Relaxed structures: In0.5625Al0.4375As0.9375Sb0.0625/Hg0.125Zn0.875S0.375Te0.625 on InAs0.3125P0.6875(110)

Each layer is strained to the substrate's lattice, and an alloy is one quasirandom cell.

Bulk In0.5625Al0.4375As0.9375Sb0.0625, strained in its (110) plane (7 Al, 15 As, 9 In and 1 Sb atoms), relaxed in r2SCAN+rVV10:
32
Lattice="8.4117 0 0 0 11.896 0 0 0 8.36" pbc="T T T"
As 2.129 4.432 1.055
In 4.245 5.995 1.09
As 6.3 10.242 1.065
In 8.373 11.844 1.08
In 4.24 11.873 1.098
As 6.29 4.321 1.159
In 8.384 5.911 1.178
As 2.105 10.354 1.169
As 4.202 7.644 3.149
As 8.301 1.462 3.237
In 2.104 2.913 3.182
Al 6.312 2.923 3.179
As 8.411 7.558 3.245
Al 6.316 8.946 3.183
Al 2.089 8.958 3.185
As 4.319 1.486 3.256
As 6.395 4.464 5.089
Al 8.387 5.923 5.091
As 2.108 10.544 5.093
As 2.026 4.575 5.199
In 4.244 6.001 5.185
As 6.29 10.435 5.206
Al 8.376 11.848 5.19
Al 4.232 11.867 5.182
As 0 1.347 7.215
As 4.205 1.375 7.209
Sb 8.312 7.431 7.227
In 2.086 2.941 7.256
In 6.326 2.94 7.258
As 4.313 7.525 7.309
In 2.168 9.025 7.265
Al 6.235 9.025 7.274

Bulk Hg0.125Zn0.875S0.375Te0.625, strained in its (110) plane (2 Hg, 6 S, 10 Te and 14 Zn atoms), relaxed in r2SCAN+rVV10:
32
Lattice="8.4117 0 0 0 11.896 0 0 0 8.2471" pbc="T T T"
Zn 8.371 6.24 1.04
Te 2.05 4.618 1.082
Te 6.341 4.61 1.087
S 6.378 10.307 1.082
Te 2.066 10.362 1.077
Zn 4.416 11.657 1.06
Zn 4.217 6.098 1.224
Zn 8.243 11.821 1.184
Te 4.241 1.511 3.007
S 8.362 1.505 2.961
Zn 2.091 8.613 3.015
Zn 1.9 2.866 3.051
Zn 6.492 2.911 3.062
S 4.254 7.53 3.074
S 8.365 7.504 3.066
Zn 6.344 8.867 3.072
Zn 4.214 6.103 4.958
Hg 8.325 11.864 5.047
Te 2.053 4.568 5.092
Te 6.349 4.582 5.084
Zn 8.389 6.243 5.137
Te 2.057 10.117 5.116
S 6.405 10.078 5.115
Hg 4.372 11.644 5.152
Zn 2.119 3.047 7.238
Zn 6.282 3.115 7.225
Te 4.237 7.496 7.232
S 8.335 7.494 7.238
Zn 6.455 8.984 7.241
Te 4.247 1.491 7.315
Te 8.363 1.538 7.327
Zn 1.901 8.743 7.294

A superlattice of the two layers (14 Al, 30 As, 4 Hg, 18 In, 12 S, 2 Sb, 20 Te and 28 Zn atoms), relaxed in r2SCAN:
128
Lattice="8.4117 0 0 0 11.896 0 0 0 33.2142" pbc="T T T"
As 2.083 4.473 1.012
As 6.347 10.168 1.033
In 8.388 6.014 1.105
As 2.063 10.228 1.128
As 6.329 4.396 1.193
In 4.226 5.931 1.234
In 4.235 11.699 1.25
In 8.38 11.772 1.259
In 2.091 2.958 3.154
Al 6.32 2.955 3.184
As 8.411 7.583 3.234
As 4.2 7.685 3.194
Al 2.08 8.991 3.223
Al 6.325 8.976 3.198
As 4.309 1.504 3.267
As 8.305 1.492 3.315
As 6.385 4.476 5.108
Al 8.384 5.925 5.077
As 2.113 10.583 5.119
Al 4.232 0.019 5.221
As 2.034 4.591 5.204
In 4.247 6.032 5.228
As 6.287 10.468 5.231
Al 8.377 11.874 5.257
As 4.205 1.408 7.244
Sb 8.304 7.455 7.213
As 8.41 1.374 7.271
In 2.083 2.971 7.276
In 6.326 2.968 7.276
In 2.163 9.041 7.267
Al 6.232 9.061 7.302
As 4.316 7.556 7.352
As 2.125 4.479 9.426
As 6.298 4.372 9.511
In 4.245 6.033 9.503
As 6.304 10.262 9.47
As 2.104 10.373 9.523
In 4.239 11.893 9.48
In 8.375 11.871 9.495
In 8.387 5.968 9.559
Al 6.313 2.974 11.513
Al 2.089 8.985 11.534
As 4.319 1.539 11.608
As 8.302 1.517 11.631
In 2.105 2.981 11.562
As 4.197 7.66 11.579
Al 6.314 8.961 11.594
As 0.004 7.579 11.657
As 6.391 4.525 13.409
As 2.108 10.611 13.387
Al 4.24 0.014 13.521
As 2.035 4.617 13.617
Al 8.38 5.979 13.552
As 6.288 10.468 13.605
Al 8.365 11.885 13.572
In 4.258 6.074 13.68
In 6.324 2.872 15.439
In 2.155 8.992 15.448
As 4.223 1.31 15.592
In 2.076 2.84 15.557
As 8.38 1.277 15.658
Sb 8.287 7.475 15.722
Al 6.252 9.132 15.729
As 4.336 7.61 15.814
Zn 4.378 11.804 17.59
Zn 8.237 0.003 17.729
Te 6.306 4.539 17.745
Te 2.111 4.571 17.815
Zn 4.237 6.201 17.797
S 6.313 10.352 17.773
Zn 8.393 6.127 17.917
Te 2.08 10.447 17.852
S 8.348 1.495 19.602
Te 4.244 1.495 19.669
Zn 2.093 8.588 19.713
Zn 1.91 2.819 19.76
Zn 6.473 2.89 19.756
S 4.254 7.492 19.767
Zn 6.328 8.83 19.783
S 8.364 7.471 19.852
Zn 4.212 6.062 21.649
Hg 8.334 11.856 21.693
Te 2.047 4.534 21.795
Te 6.355 4.556 21.784
Te 2.054 10.094 21.822
S 6.408 10.062 21.804
Hg 4.37 11.625 21.799
Zn 8.393 6.223 21.895
Zn 2.12 3.004 23.93
Zn 6.282 3.085 23.927
Te 4.235 7.465 23.917
Zn 6.451 8.956 23.929
Te 4.25 1.452 23.996
Te 8.361 1.501 24.003
S 8.338 7.475 23.965
Zn 1.907 8.727 24.011
Te 2.053 4.572 26.022
Zn 8.375 6.2 25.984
S 6.377 10.277 26.01
Zn 4.419 11.633 25.999
Te 6.343 4.567 26.056
Zn 4.217 6.061 26.147
Te 2.07 10.337 26.052
Zn 8.242 11.793 26.116
S 8.355 1.465 27.902
Te 4.245 1.463 27.971
Zn 1.901 2.811 27.987
S 4.253 7.5 27.994
S 8.369 7.479 27.997
Zn 2.093 8.599 28.004
Zn 6.343 8.836 27.994
Zn 6.487 2.879 28.054
Zn 4.214 6.032 29.836
Te 2.055 4.527 30.004
Zn 8.403 6.195 30.028
S 6.407 10.04 30.03
Hg 8.335 11.818 29.986
Te 6.354 4.533 30.098
Te 2.056 10.071 30.148
Hg 4.371 11.6 30.128
S 8.379 7.427 32.113
Te 4.22 7.454 32.072
Zn 6.478 8.892 32.128
Te 4.221 1.544 32.247
Te 8.385 1.592 32.213
Zn 2.119 3.136 32.23
Zn 6.282 3.167 32.35
Zn 1.909 8.773 32.406
